Relaxed structures: P-3m1 PtSe2(0001) on P63/mmc V2AlC(0001)

4 cells of PtSe2(0001) on 7 of V2AlC(0001), with [1-210] along [5-4-10]; the film is strained by +2.1% and +2.1% in the plane and −3.1% along its normal. The learned potential PET-MAD placed the film on the substrate, for up to three pairs of terminations. DFT then relaxed up to 6 Å on each side of the interface, with the rest of the substrate held and the rest of the film rigid, and the same atoms of each slab alone.

The strained slab of P-3m1 PtSe2(0001) alone (12 Pt and 24 Se atoms), relaxed in r2SCAN+rVV10:
36
Lattice="-1.4399 7.4818 0 -5.7595 -4.9878 0 0 0 25.92" pbc="T T F"
Se -3.588 -1.265 6.539
Se -0.709 1.228 6.539
Se -4.309 2.475 6.539
Se -1.429 4.969 6.539
Pt -5.748 -1.681 7.8
Pt -2.869 0.813 7.801
Pt -6.468 2.06 7.8
Pt -3.588 4.555 7.801
Se -4.309 -3.344 9.045
Se -1.43 -0.849 9.047
Se -5.029 0.398 9.046
Se -2.149 2.891 9.046
Se -3.592 -1.263 11.701
Se -0.712 1.231 11.701
Se -4.312 2.478 11.701
Se -1.432 4.972 11.701
Pt -5.752 -1.679 12.961
Pt -2.873 0.815 12.961
Pt -6.472 2.062 12.961
Pt -3.593 4.556 12.961
Se -4.312 -3.341 14.219
Se -1.432 -0.847 14.219
Se -5.032 0.4 14.219
Se -2.152 2.894 14.219
Se -3.588 -1.262 16.875
Se -0.708 1.232 16.875
Se -4.308 2.479 16.875
Se -1.428 4.973 16.875
Pt -5.747 -1.677 18.12
Pt -2.868 0.817 18.12
Pt -6.467 2.064 18.12
Pt -3.587 4.558 18.12
Se -4.307 -3.34 19.381
Se -1.427 -0.846 19.381
Se -5.027 0.401 19.381
Se -2.147 2.895 19.381
